Relaxed structures: P-6m2 InSe(0001) on F-43m CdS(111)A

4 cells of InSe(0001) on 4 of CdS(111)A, with [11-20] along [10-1]; the film is strained by +3.0% and +3.0% in the plane and −2.0% along its normal. The learned potential PET-MAD placed the film on the substrate, for up to three pairs of terminations. DFT then relaxed up to 6 Å on each side of the interface, with the rest of the substrate held and the rest of the film rigid, and the same atoms of each slab alone.

The strained slab of P-6m2 InSe(0001) alone (32 In and 32 Se atoms), relaxed in r2SCAN+rVV10:
64
Lattice="8.2902 0 0 -4.1451 7.1795 0 0 0 43.2" pbc="T T F"
Se 0.011 0.022 6.577
Se 4.155 0.02 6.577
Se -2.062 3.61 6.576
Se 2.084 3.612 6.574
In 0.011 2.416 7.781
In 4.154 2.414 7.781
In -2.063 6.004 7.781
In 2.084 6.004 7.781
In 0.005 2.406 10.582
In 4.149 2.406 10.582
In -2.067 5.996 10.582
In 2.078 5.996 10.582
Se 0.005 0.014 11.781
Se 4.15 0.014 11.781
Se -2.068 3.603 11.781
Se 2.077 3.603 11.781
Se 0.006 2.408 14.862
Se 4.151 2.408 14.862
Se -2.067 5.997 14.862
Se 2.078 5.997 14.862
In 2.078 1.211 16.065
In 6.223 1.211 16.065
In 0.006 4.801 16.065
In 4.151 4.801 16.065
In 2.078 1.211 18.859
In 6.223 1.211 18.859
In 0.006 4.801 18.859
In 4.151 4.801 18.859
Se 0.005 2.407 20.063
Se 4.151 2.407 20.063
Se -2.067 5.997 20.063
Se 2.078 5.997 20.063
Se 0.006 0.014 23.143
Se 4.151 0.014 23.143
Se -2.067 3.604 23.143
Se 2.078 3.604 23.143
In 0.006 2.407 24.344
In 4.151 2.407 24.344
In -2.067 5.997 24.344
In 2.078 5.997 24.344
In 0.005 2.407 27.138
In 4.15 2.407 27.138
In -2.068 5.997 27.138
In 2.077 5.997 27.138
Se 0.005 0.014 28.342
Se 4.15 0.014 28.342
Se -2.068 3.603 28.342
Se 2.077 3.603 28.342
Se 0.006 2.408 31.423
Se 4.151 2.408 31.423
Se -2.067 5.997 31.423
Se 2.078 5.997 31.423
In 2.078 1.211 32.625
In 6.223 1.211 32.625
In 0.006 4.801 32.625
In 4.151 4.801 32.625
In 2.083 1.219 35.42
In 6.228 1.219 35.42
In 0.011 4.809 35.42
In 4.156 4.809 35.42
Se 0.011 2.416 36.626
Se 4.156 2.416 36.626
Se -2.062 6.005 36.626
Se 2.083 6.005 36.626

The interface (28 Cd, 32 In, 28 S and 32 Se atoms), relaxed in r2SCAN+rVV10:
120
Lattice="8.2902 0 0 -4.1451 7.1795 0 0 0 67.2" pbc="T T F"
S 4.142 2.344 6.57
S -2.031 6.013 6.573
S 2.023 6.007 6.57
Cd 4.143 0.003 7.524
Cd 2.458 3.814 7.565
Cd 5.827 3.816 7.559
Cd 4.139 6.735 7.561
S -0.002 0.014 10.052
S 4.142 0 10.088
S -2.066 3.585 10.052
S 2.059 3.585 10.055
Cd 2.086 1.189 10.895
Cd 6.199 1.188 10.893
Cd -0.005 4.804 10.894
Cd 4.142 4.788 10.913
S 2.072 1.197 13.436
S 6.218 1.197 13.436
S 0 4.786 13.436
S 4.145 4.786 13.436
Cd 0 2.393 14.282
Cd 4.145 2.393 14.282
Cd -2.073 5.983 14.282
Cd 2.072 5.983 14.282
S 0 2.393 16.82
S 4.145 2.393 16.82
S -2.073 5.983 16.82
S 2.072 5.983 16.82
Cd 0 0 17.666
Cd 4.145 0 17.666
Cd -2.073 3.59 17.666
Cd 2.072 3.59 17.666
S 0 0 20.205
S 4.145 0 20.205
S -2.073 3.59 20.205
S 2.072 3.59 20.205
Cd 2.072 1.197 21.051
Cd 6.218 1.197 21.051
Cd 0 4.786 21.051
Cd 4.145 4.786 21.051
S 2.072 1.197 23.589
S 6.218 1.197 23.589
S 0 4.786 23.589
S 4.145 4.786 23.589
Cd -0.01 2.381 24.393
Cd 2.074 5.996 24.389
Cd 4.162 2.387 24.467
Cd -2.072 5.98 24.479
S -0.221 2.415 26.907
S 2.157 6.141 26.9
S 4.055 2.431 27.022
S -2.02 6.021 27.038
Cd 1.87 3.692 27.403
Cd 4.218 0.021 27.868
Cd 0.117 0.12 27.964
Cd 6.064 3.672 27.973
S 1.683 3.626 29.949
Se 3.314 5.184 30.072
Se 0.875 0.307 30.568
Se -1.695 3.412 30.626
Se 0.482 7.166 30.57
In 6.922 0.947 31.747
In 2.873 1.616 31.814
In 0.306 4.771 31.759
In 4.415 3.928 32.036
In 2.505 0.982 34.514
In 6.693 1.022 34.604
In 0.508 4.626 34.636
In 4.633 4.687 34.637
Se -1.596 3.431 35.799
Se 2.549 3.431 35.799
Se -3.669 7.021 35.799
Se 0.476 7.021 35.799
Se 2.549 1.04 38.88
Se 6.694 1.04 38.88
Se 0.476 4.629 38.88
Se 4.621 4.629 38.88
In 0.476 2.236 40.083
In 4.621 2.236 40.083
In -1.596 5.826 40.083
In 2.549 5.826 40.083
In 0.476 2.236 42.876
In 4.621 2.236 42.876
In -1.597 5.826 42.876
In 2.549 5.826 42.876
Se 2.549 1.039 44.081
Se 6.694 1.039 44.081
Se 0.476 4.629 44.081
Se 4.621 4.629 44.081
Se -1.596 3.433 47.16
Se 2.549 3.433 47.16
Se -3.669 7.022 47.16
Se 0.476 7.022 47.16
In 2.549 1.039 48.362
In 6.694 1.039 48.362
In 0.476 4.629 48.362
In 4.621 4.629 48.362
In 2.549 1.038 51.155
In 6.694 1.038 51.155
In 0.476 4.628 51.155
In 4.621 4.628 51.155
Se -1.596 3.431 52.359
Se 2.549 3.431 52.359
Se -3.669 7.021 52.359
Se 0.476 7.021 52.359
Se 2.549 1.04 55.44
Se 6.694 1.04 55.44
Se 0.476 4.629 55.44
Se 4.621 4.629 55.44
In 0.476 2.236 56.643
In 4.621 2.236 56.643
In -1.596 5.826 56.643
In 2.549 5.826 56.643
In 0.472 2.244 59.438
In 4.617 2.244 59.438
In -1.601 5.834 59.438
In 2.544 5.834 59.438
Se 2.544 1.048 60.643
Se 6.689 1.048 60.643
Se 0.472 4.638 60.643
Se 4.617 4.638 60.643
